Relaxed point defects in SrSn2O3 (Pcca)

Each is one defect in a periodic cell, named by the atoms that it adds and removes. Nearby atoms may have rearranged, and its site needn't be the most stable one. Unless it was free, the lattice is the bulk crystal's, which may come from another functional.

Ga in place of one Sn atom (GaO24Sn15Sr8, charge +1), loosely relaxed in r2SCAN+rVV10:
48
Lattice="5.6861 9.6402 0 5.6861 -9.6402 0 5.6861 0 -9.831" pbc="T T T"
O 8.937 1.62 -9.367
O 10.942 -1.565 -9.341
O 14.651 1.645 -9.309
O 10.933 8.08 -9.326
Sn 14.93 -2.793 -9.02
Sn 10.631 2.804 -8.952
Sn 10.617 -6.759 -8.917
Sn 9.255 -2.76 -8.937
Sr 7.108 0.02 -8.665
Sr 12.787 0.012 -8.654
O 14.135 -1.654 -7.417
O 8.503 -1.532 -7.38
O 11.384 1.586 -7.389
O 5.713 1.637 -7.324
Sr 4.174 -0.085 -6.206
Sr 9.985 -0.013 -6.146
Sn 7.738 -2.732 -5.819
Sn 12.148 2.788 -5.834
Sn 7.692 6.796 -5.841
Ga 6.484 2.012 -5.749
O 8.15 -8.068 -5.412
O 11.756 -1.603 -5.387
O 6.094 -1.48 -5.369
O 8.182 1.631 -5.385
O 8.889 8.005 -4.507
O 8.929 -1.568 -4.432
O 5.34 1.552 -4.411
O 10.97 1.616 -4.44
Sn 9.303 -6.842 -4.077
Sn 4.912 -2.784 -4.07
Sn 10.588 -2.777 -3.989
Sn 9.337 2.846 -3.973
Sr 12.793 0 -3.7
Sr 7.182 -0.113 -3.494
O 2.861 1.627 -2.497
O 5.606 -1.624 -2.45
O 11.353 -1.554 -2.444
O 8.568 1.623 -2.444
Sr 4.246 0.021 -1.217
Sr 9.985 0.055 -1.181
Sn 7.801 -6.801 -0.91
Sn 6.394 -2.795 -0.874
Sn 7.779 2.824 -0.88
Sn 6.418 6.868 -0.883
O 8.088 -1.549 -0.566
O 2.411 -1.56 -0.493
O 6.11 1.598 -0.513
O 6.089 -7.954 -0.446

Ga in place of one Sn atom (GaO48Sn31Sr16, charge -1), relaxed in r2SCAN+rVV10:
96
Lattice="0 9.6402 -9.831 0 9.6402 9.831 11.3722 9.6402 0" pbc="T T T"
Sr 1.49 9.789 -8.518
O 8.484 17.676 -7.393
O 11.295 20.824 -7.283
Sr 10.019 19.133 -6.1
Sn 7.754 16.397 -5.872
Ga 0.726 12.179 -5.702
Sn 6.398 12.349 -5.72
O 2.393 10.978 -5.495
O 8.117 20.718 -5.474
O 0.43 7.854 -5.374
O 6.088 17.584 -5.378
O 3.288 7.892 -4.476
O 8.929 17.51 -4.458
O 3.243 17.606 -4.472
O 5.245 11.092 -4.417
Sn 3.457 12.319 -4.222
O 10.853 20.479 -4.206
Sn 9.274 12.373 -4.086
Sn 9.394 21.929 -4.116
Sn 4.913 16.436 -3.976
Sn 10.623 16.36 -3.974
Sr 1.467 9.491 -3.715
Sr 7.172 19.176 -3.712
O 2.772 11.23 -2.523
O 8.508 11.25 -2.473
O 8.418 20.89 -2.488
O 5.663 8.067 -2.436
O 11.344 17.618 -2.436
O 5.637 17.715 -2.449
Sr 10.031 19.427 -1.353
Sr 4.318 9.783 -1.263
Sr 10.022 9.798 -1.182
Sr 4.311 19.413 -1.231
Sn 2.091 12.509 -0.996
Sn 7.772 22.156 -0.966
Sn 2.08 2.871 -0.913
Sn 7.797 12.517 -0.919
Sn 6.45 16.6 -0.855
Sn 0.763 6.931 -0.807
Sn 6.453 6.968 -0.819
Sn 0.761 16.621 -0.822
O 8.125 17.853 -0.562
O 2.445 8.192 -0.535
O 8.134 8.211 -0.508
O 0.419 11.354 -0.469
O 2.437 17.861 -0.505
O 0.425 1.721 -0.376
O 6.116 11.345 -0.446
O 6.091 21.002 -0.449
O 3.262 11.348 0.417
O 8.966 20.972 0.416
O 5.282 8.22 0.508
O 8.939 11.359 0.477
O 5.288 17.831 0.501
O 10.963 17.863 0.482
O 3.271 20.985 0.455
O 10.976 27.481 0.538
Sn 3.609 6.967 0.822
Sn 3.605 16.583 0.798
Sn 9.287 16.621 0.787
Sn 9.295 26.233 0.826
Sn 4.932 12.507 0.934
Sn 10.62 22.147 0.918
Sn 4.937 22.154 0.956
Sn 10.623 12.5 1.085
Sr 1.467 9.769 1.194
Sr 7.169 19.415 1.19
Sr 7.169 9.772 1.259
O 2.795 8.079 2.421
O 2.82 17.653 2.426
O 8.5 17.724 2.409
O 5.635 11.251 2.485
O 5.654 20.87 2.48
O 11.349 20.889 2.471
Sr 4.308 9.554 3.69
Sr 4.32 19.153 3.68
Sr 9.996 19.209 3.68
Sn 2.072 6.793 3.957
Sn 2.126 16.371 3.963
Sn 7.802 16.445 3.953
Sn 6.475 12.35 4.095
Sn 0.759 12.378 4.072
O 2.44 11.14 4.4
O 8.115 20.769 4.409
O 0.406 7.971 4.464
O 6.126 17.59 4.466
O 5.277 11.115 5.438
O 8.947 17.624 5.352
O 10.966 20.782 5.418
Sn 3.609 12.371 5.755
Sn 4.977 16.412 5.86
Sn 10.611 16.452 5.874
Sr 1.463 9.564 6.13
Sr 7.157 19.205 6.142
O 2.793 11.252 7.351
O 11.331 17.741 7.407

Ga in place of one Sn atom (GaO48Sn31Sr16, atomic moments summing to 0.6 μB), relaxed in r2SCAN+rVV10:
96
Lattice="0 9.6402 -9.831 0 9.6402 9.831 11.3722 9.6402 0" pbc="T T T"
Sr 1.5 9.778 -8.592
O 8.469 17.668 -7.418
O 11.348 20.862 -7.294
Sr 10.002 19.108 -6.17
Sn 7.746 16.41 -5.875
Sn 6.411 12.38 -5.764
Ga 0.744 11.933 -5.707
O 2.399 11.029 -5.467
O 8.146 20.73 -5.473
O 0.43 7.91 -5.362
O 6.087 17.603 -5.39
O 3.283 7.931 -4.485
O 3.236 17.612 -4.492
O 8.937 17.561 -4.485
O 5.238 11.142 -4.433
O 10.996 20.649 -4.405
Sn 3.509 12.354 -4.163
Sn 9.363 21.968 -4.161
Sn 9.277 12.398 -4.087
Sn 4.909 16.443 -4.001
Sn 10.611 16.391 -3.983
Sr 1.503 9.459 -3.651
Sr 7.163 19.187 -3.717
O 2.798 11.239 -2.516
O 8.509 11.273 -2.472
O 5.641 17.707 -2.466
O 8.525 20.89 -2.538
O 5.657 8.08 -2.445
O 11.317 17.652 -2.435
Sr 4.309 19.403 -1.258
Sr 10.004 19.389 -1.263
Sr 4.324 9.777 -1.239
Sr 10.015 9.801 -1.201
Sn 2.09 12.507 -0.975
Sn 7.793 22.148 -0.998
Sn 2.099 2.888 -0.935
Sn 7.801 12.532 -0.916
Sn 6.44 16.586 -0.866
Sn 0.749 6.927 -0.818
Sn 6.451 6.965 -0.842
Sn 0.752 16.618 -0.834
O 2.428 8.193 -0.553
O 8.13 8.211 -0.528
O 0.42 11.336 -0.481
O 6.121 11.355 -0.455
O 2.436 17.849 -0.522
O 8.12 17.827 -0.545
O 6.118 20.98 -0.498
O 0.424 1.747 -0.393
O 3.263 11.347 0.428
O 3.283 20.989 0.431
O 8.953 20.98 0.409
O 5.276 8.202 0.501
O 8.962 11.366 0.487
O 5.281 17.826 0.486
O 10.962 17.831 0.504
O 10.967 27.492 0.536
Sn 3.599 6.954 0.804
Sn 3.601 16.583 0.8
Sn 9.277 16.595 0.816
Sn 9.288 26.227 0.8
Sn 4.934 12.517 0.929
Sn 4.96 22.153 0.907
Sn 10.622 22.152 0.902
Sn 10.634 12.53 1.036
Sr 1.463 9.762 1.203
Sr 7.161 9.765 1.231
Sr 7.155 19.401 1.188
O 2.794 8.064 2.411
O 2.818 17.685 2.417
O 8.495 17.726 2.416
O 5.647 11.251 2.472
O 5.654 20.883 2.455
O 11.342 20.901 2.458
Sr 4.299 9.562 3.669
Sr 4.328 19.173 3.666
Sr 9.981 19.235 3.674
Sn 2.051 6.809 3.953
Sn 2.114 16.406 3.954
Sn 7.794 16.466 3.97
Sn 0.758 12.394 4.055
Sn 6.47 12.351 4.073
O 2.439 11.152 4.383
O 8.106 20.799 4.405
O 0.397 7.999 4.453
O 6.118 17.624 4.459
O 5.286 11.122 5.416
O 8.94 17.657 5.359
O 10.963 20.806 5.408
Sn 3.611 12.378 5.736
Sn 4.97 16.434 5.847
Sn 10.604 16.485 5.866
Sr 1.458 9.584 6.115
Sr 7.15 19.234 6.143
O 2.799 11.263 7.336
O 11.336 17.755 7.402

Ga in place of one Sn atom (GaO24Sn15Sr8, charge +1), relaxed in HSE06:
48
Lattice="5.6861 9.6402 0 5.6861 -9.6402 0 5.6861 0 -9.831" pbc="T T T"
O 10.937 -1.575 -9.352
O 8.946 1.638 -9.379
O 14.653 1.657 -9.321
O 10.93 8.077 -9.339
Sn 14.926 -2.784 -9.024
Sn 10.616 -6.759 -8.921
Sn 9.253 -2.758 -8.933
Sn 10.637 2.807 -8.944
Sr 7.119 0.023 -8.684
Sr 12.782 0.013 -8.663
O 14.14 -1.647 -7.419
O 8.506 -1.528 -7.38
O 11.38 1.581 -7.385
O 5.72 1.633 -7.329
Sr 4.177 -0.097 -6.188
Sr 9.983 -0.012 -6.127
Sn 7.745 -2.733 -5.825
Ga 6.474 1.986 -5.756
Sn 12.146 2.784 -5.836
Sn 7.698 6.801 -5.848
O 8.147 -8.065 -5.404
O 11.758 -1.614 -5.379
O 6.097 -1.502 -5.359
O 8.165 1.649 -5.377
O 8.897 7.985 -4.515
O 8.93 -1.582 -4.439
O 5.332 1.57 -4.427
O 10.969 1.626 -4.448
Sn 9.284 -6.846 -4.065
Sn 4.919 -2.791 -4.063
Sn 10.593 -2.774 -3.985
Sn 9.335 2.843 -3.97
Sr 12.797 -0.006 -3.714
Sr 7.182 -0.123 -3.506
O 2.852 1.619 -2.49
O 5.607 -1.621 -2.45
O 11.353 -1.546 -2.445
O 8.564 1.621 -2.446
Sr 4.248 0.023 -1.203
Sr 9.987 0.063 -1.17
Sn 7.806 -6.796 -0.911
Sn 6.391 -2.79 -0.874
Sn 7.783 2.825 -0.882
Sn 6.413 6.874 -0.888
O 8.08 -1.552 -0.556
O 2.41 -1.572 -0.483
O 6.115 1.616 -0.498
O 6.096 -7.938 -0.434

Ga in place of one Sn atom (GaO24Sn15Sr8, atomic moments summing to 0.6 μB), relaxed in HSE06:
48
Lattice="5.6861 9.6402 0 5.6861 -9.6402 0 5.6861 0 -9.831" pbc="T T T"
O 8.961 1.764 -9.423
O 14.647 1.775 -9.382
O 10.945 -1.423 -9.311
O 10.944 8.226 -9.305
Sn 9.257 -2.659 -9.028
Sn 14.947 -2.668 -9.049
Sn 10.632 2.891 -8.875
Sn 10.63 -6.733 -8.788
Sr 7.184 0.174 -8.614
Sr 12.854 0.156 -8.624
O 8.465 -1.578 -7.409
O 14.135 -1.61 -7.421
O 5.644 1.575 -7.294
O 11.319 1.59 -7.349
Sr 4.309 -0.19 -6.146
Sr 10.006 -0.14 -6.138
Sn 7.775 -2.884 -5.887
Sn 7.738 6.742 -5.891
Ga 6.414 2.278 -5.701
Sn 12.111 2.691 -5.737
O 8.118 -8.193 -5.451
O 8.077 1.393 -5.443
O 6.098 -1.764 -5.328
O 11.778 -1.736 -5.346
O 8.944 -1.75 -4.492
O 8.925 7.87 -4.504
O 5.285 1.375 -4.399
O 10.929 1.474 -4.42
Sn 9.202 2.69 -4.15
Sn 9.325 -6.965 -4.149
Sn 4.913 -2.901 -3.949
Sn 10.62 -2.861 -3.932
Sr 12.848 -0.116 -3.719
Sr 7.188 -0.19 -3.647
O 2.799 1.615 -2.515
O 8.48 1.602 -2.495
O 5.605 -1.607 -2.42
O 11.314 -1.539 -2.423
Sr 4.325 0.163 -1.23
Sr 10.028 0.196 -1.198
Sn 7.787 -6.732 -0.979
Sn 7.792 2.9 -0.965
Sn 6.412 -2.672 -0.798
Sn 6.42 6.996 -0.816
O 2.418 -1.41 -0.523
O 8.101 -1.419 -0.546
O 6.113 -7.843 -0.387
O 6.12 1.755 -0.437

Ga in place of one Sn atom (GaO24Sn15Sr8, charge -1), relaxed in HSE06:
48
Lattice="5.6861 9.6402 0 5.6861 -9.6402 0 5.6861 0 -9.831" pbc="T T T"
O 8.972 1.747 -9.425
O 14.626 1.756 -9.4
O 10.956 -1.406 -9.333
O 10.967 8.223 -9.327
Sn 9.272 -2.642 -9.054
Sn 14.974 -2.655 -9.019
Sn 10.63 2.882 -8.881
Sn 10.616 -6.769 -8.745
Sr 7.183 0.193 -8.576
Sr 12.86 0.161 -8.617
O 8.481 -1.588 -7.42
O 14.169 -1.575 -7.405
O 11.32 1.596 -7.351
O 5.607 1.537 -7.294
Sr 4.334 -0.141 -6.087
Sr 9.997 -0.129 -6.135
Sn 7.796 -2.898 -5.897
Sn 7.776 6.74 -5.894
Ga 6.4 2.553 -5.703
Sn 12.105 2.694 -5.714
O 8.101 -8.186 -5.46
O 8.079 1.36 -5.471
O 6.105 -1.799 -5.351
O 11.792 -1.75 -5.364
O 8.952 -1.764 -4.503
O 8.932 7.85 -4.47
O 10.927 1.457 -4.425
O 5.163 1.237 -4.221
Sn 9.152 2.678 -4.209
Sn 9.353 -6.99 -4.112
Sn 4.936 -2.914 -3.95
Sn 10.632 -2.873 -3.95
Sr 7.15 -0.135 -3.719
Sr 12.847 -0.109 -3.74
O 2.713 1.602 -2.48
O 8.47 1.594 -2.509
O 5.646 -1.629 -2.425
O 11.32 -1.535 -2.442
Sr 4.342 0.184 -1.307
Sr 10.026 0.198 -1.212
Sn 7.761 -6.747 -0.96
Sn 7.796 2.887 -0.983
Sn 6.438 -2.669 -0.795
Sn 6.436 7.011 -0.835
O 2.43 -1.397 -0.534
O 8.125 -1.426 -0.519
O 6.101 -7.863 -0.369
O 6.118 1.753 -0.441
